Relaxed structures: Fm-3m Co2FeAl(111) on Im-3m W(111)

4 cells of Co2FeAl(111) on 3 of W(111), with [1-10] along [1-21]; the film is strained by −3.0% and −3.0% in the plane and +3.4% along its normal. The learned potential PET-MAD placed the film on the substrate, for up to three pairs of terminations. DFT then relaxed up to 6 Å on each side of the interface, with the rest of the substrate held and the rest of the film rigid, and the same atoms of each slab alone.

The strained slab of Fm-3m Co2FeAl(111) alone (16 Al, 32 Co and 16 Fe atoms), relaxed in r2SCAN+rVV10:
64
Lattice="0 7.7376 0 -6.7009 -3.8688 0 0 0 25.92" pbc="T T F"
Fe -4.503 -1.699 6.839
Fe -1.153 0.235 6.839
Fe -4.503 2.17 6.839
Fe -1.153 4.104 6.839
Co -3.388 0.234 7.584
Co -0.037 2.168 7.584
Co -3.388 4.102 7.584
Co -0.037 6.037 7.584
Al -5.621 0.234 8.378
Al -2.271 2.168 8.378
Al -5.621 4.102 8.378
Al -2.271 6.037 8.378
Co -4.505 -1.702 9.224
Co -1.155 0.233 9.224
Co -4.505 2.167 9.224
Co -1.155 4.101 9.224
Fe -3.388 0.233 10.078
Fe -0.038 2.167 10.078
Fe -3.388 4.101 10.078
Fe -0.038 6.036 10.078
Co -5.622 0.232 10.879
Co -2.272 2.167 10.879
Co -5.622 4.101 10.879
Co -2.272 6.035 10.879
Al -4.506 -1.703 11.728
Al -1.155 0.232 11.728
Al -4.506 2.166 11.728
Al -1.155 4.101 11.728
Co -3.389 0.232 12.539
Co -0.038 2.166 12.539
Co -3.389 4.1 12.539
Co -0.038 6.035 12.539
Fe -5.623 0.232 13.381
Fe -2.272 2.166 13.381
Fe -5.623 4.1 13.381
Fe -2.272 6.035 13.381
Co -4.506 -1.703 14.223
Co -1.155 0.231 14.223
Co -4.506 2.166 14.223
Co -1.155 4.1 14.223
Al -3.389 0.232 15.065
Al -0.038 2.166 15.065
Al -3.389 4.1 15.065
Al -0.038 6.035 15.065
Co -5.623 0.232 15.907
Co -2.272 2.166 15.907
Co -5.623 4.1 15.907
Co -2.272 6.035 15.907
Fe -4.506 -1.703 16.749
Fe -1.155 0.231 16.749
Fe -4.506 2.166 16.749
Fe -1.155 4.1 16.749
Co -3.389 0.232 17.591
Co -0.038 2.166 17.591
Co -3.389 4.1 17.591
Co -0.038 6.035 17.591
Al -5.623 0.232 18.433
Al -2.272 2.166 18.433
Al -5.623 4.1 18.433
Al -2.272 6.035 18.433
Co -4.506 -1.703 19.275
Co -1.155 0.231 19.275
Co -4.506 2.166 19.275
Co -1.155 4.1 19.275

The interface (16 Al, 32 Co, 16 Fe and 39 W atoms), relaxed in r2SCAN+rVV10:
103
Lattice="0 7.7376 0 -6.7009 -3.8688 0 0 0 38.4" pbc="T T F"
W -4.463 -0.004 6.928
W -6.696 3.865 6.928
W -2.229 3.865 6.928
W -6.694 1.286 7.658
W -2.227 1.286 7.658
W -4.461 5.154 7.658
W -6.697 -1.295 8.445
W -4.463 2.573 8.445
W -2.229 6.442 8.445
W -4.463 -0.002 9.415
W -6.697 3.867 9.415
W -2.23 3.867 9.415
W -6.698 1.288 10.331
W -2.231 1.288 10.331
W -4.464 5.157 10.331
W -6.699 -1.29 11.241
W -4.465 2.579 11.241
W -2.232 6.447 11.241
W -4.467 0 12.164
W 0 0 12.164
W -2.234 3.869 12.164
W -2.234 1.287 13.098
W -4.463 5.16 13.076
W -0.004 5.159 13.086
W -6.699 -1.28 13.963
W -4.457 2.567 13.97
W -2.242 6.442 14
W -4.457 0.006 14.919
W -0.009 -0.003 14.852
W -2.232 3.868 14.916
W -4.453 5.162 15.772
W -0.018 5.151 15.819
W -2.227 1.266 15.872
W -6.678 -1.223 16.665
W -4.444 2.552 16.67
W -2.321 -1.304 16.825
W -6.671 3.794 17.402
W -4.498 0.113 17.728
W -2.149 3.725 17.672
Co -4.913 -2.246 18.195
Co -0.426 5.39 18.512
Co -0.868 1.627 18.804
Co -4.273 3.39 18.922
Fe -3.072 1.511 19.439
Fe -6.332 -0.453 19.54
Fe -2.978 5.481 19.53
Fe -6.38 3.503 19.809
Co -1.902 -0.369 20.238
Co -5.261 1.518 20.337
Co -1.936 3.493 20.301
Co -5.239 -2.355 20.493
Al -4.127 -0.384 21.145
Al -0.79 5.397 21.172
Al -0.808 1.558 21.259
Al -4.122 3.443 21.316
Co -6.36 -0.396 22.048
Co -3.019 1.514 22.033
Co -3.011 5.418 22.032
Co -6.381 3.464 22.124
Fe -5.245 -2.326 22.917
Fe -1.912 -0.403 22.876
Fe -5.249 1.522 22.884
Fe -1.898 3.472 22.874
Co -4.131 -0.399 23.69
Co -0.788 1.533 23.712
Co -4.129 3.465 23.728
Co -0.785 5.401 23.689
Al -6.367 -0.402 24.534
Al -3.016 1.533 24.534
Al -6.367 3.467 24.534
Al -3.016 5.401 24.534
Co -5.25 -2.336 25.376
Co -1.899 -0.402 25.376
Co -5.25 1.532 25.376
Co -1.899 3.467 25.376
Fe -4.133 -0.402 26.218
Fe -0.783 1.533 26.218
Fe -4.133 3.467 26.218
Fe -0.783 5.401 26.218
Co -6.367 -0.402 27.06
Co -3.016 1.533 27.06
Co -6.367 3.467 27.06
Co -3.016 5.401 27.06
Al -5.25 -2.336 27.902
Al -1.899 -0.402 27.902
Al -5.25 1.532 27.902
Al -1.899 3.467 27.902
Co -4.133 -0.402 28.744
Co -0.783 1.533 28.744
Co -4.133 3.467 28.744
Co -0.783 5.401 28.744
Fe -6.367 -0.402 29.586
Fe -3.016 1.533 29.586
Fe -6.367 3.467 29.586
Fe -3.016 5.401 29.586
Co -5.25 -2.336 30.428
Co -1.899 -0.402 30.428
Co -5.25 1.532 30.428
Co -1.899 3.467 30.428
Al -4.133 -0.402 31.27
Al -0.783 1.533 31.27
Al -4.133 3.467 31.27
Al -0.783 5.401 31.27

The strained slab of Fm-3m Co2FeAl(111) alone (16 Al, 32 Co and 16 Fe atoms), relaxed in r2SCAN+rVV10:
64
Lattice="0 7.7376 0 -6.7009 -3.8688 0 0 0 25.92" pbc="T T F"
Co -4.508 -0.494 6.783
Co -1.158 1.44 6.783
Co -4.508 3.374 6.783
Co -1.157 5.309 6.783
Fe -3.391 1.44 7.653
Fe -0.041 3.374 7.653
Fe -3.391 5.309 7.653
Fe -0.041 7.243 7.653
Co -5.625 -2.429 8.322
Co -2.274 -0.494 8.322
Co -5.625 1.44 8.322
Co -2.274 3.374 8.322
Al -4.508 -0.494 9.23
Al -1.158 1.44 9.23
Al -4.508 3.374 9.23
Al -1.158 5.309 9.23
Co -3.391 1.44 10.062
Co -0.041 3.374 10.062
Co -3.391 5.308 10.062
Co -0.041 7.243 10.062
Fe -5.625 -2.43 10.894
Fe -2.275 -0.495 10.894
Fe -5.625 1.439 10.894
Fe -2.275 3.373 10.894
Co -4.509 -0.495 11.704
Co -1.158 1.439 11.704
Co -4.509 3.373 11.704
Co -1.158 5.308 11.704
Al -3.392 1.439 12.539
Al -0.041 3.373 12.539
Al -3.392 5.308 12.539
Al -0.041 7.242 12.539
Co -5.625 -2.43 13.381
Co -2.275 -0.496 13.381
Co -5.625 1.439 13.381
Co -2.275 3.373 13.381
Fe -4.509 -0.496 14.223
Fe -1.158 1.439 14.223
Fe -4.509 3.373 14.223
Fe -1.158 5.308 14.223
Co -3.392 1.439 15.065
Co -0.041 3.373 15.065
Co -3.392 5.308 15.065
Co -0.041 7.242 15.065
Al -5.625 -2.43 15.907
Al -2.275 -0.496 15.907
Al -5.625 1.439 15.907
Al -2.275 3.373 15.907
Co -4.509 -0.496 16.749
Co -1.158 1.439 16.749
Co -4.509 3.373 16.749
Co -1.158 5.308 16.749
Fe -3.392 1.439 17.591
Fe -0.041 3.373 17.591
Fe -3.392 5.308 17.591
Fe -0.041 7.242 17.591
Co -5.625 -2.43 18.433
Co -2.275 -0.496 18.433
Co -5.625 1.439 18.433
Co -2.275 3.373 18.433
Al -4.509 -0.496 19.275
Al -1.158 1.439 19.275
Al -4.509 3.373 19.275
Al -1.158 5.308 19.275
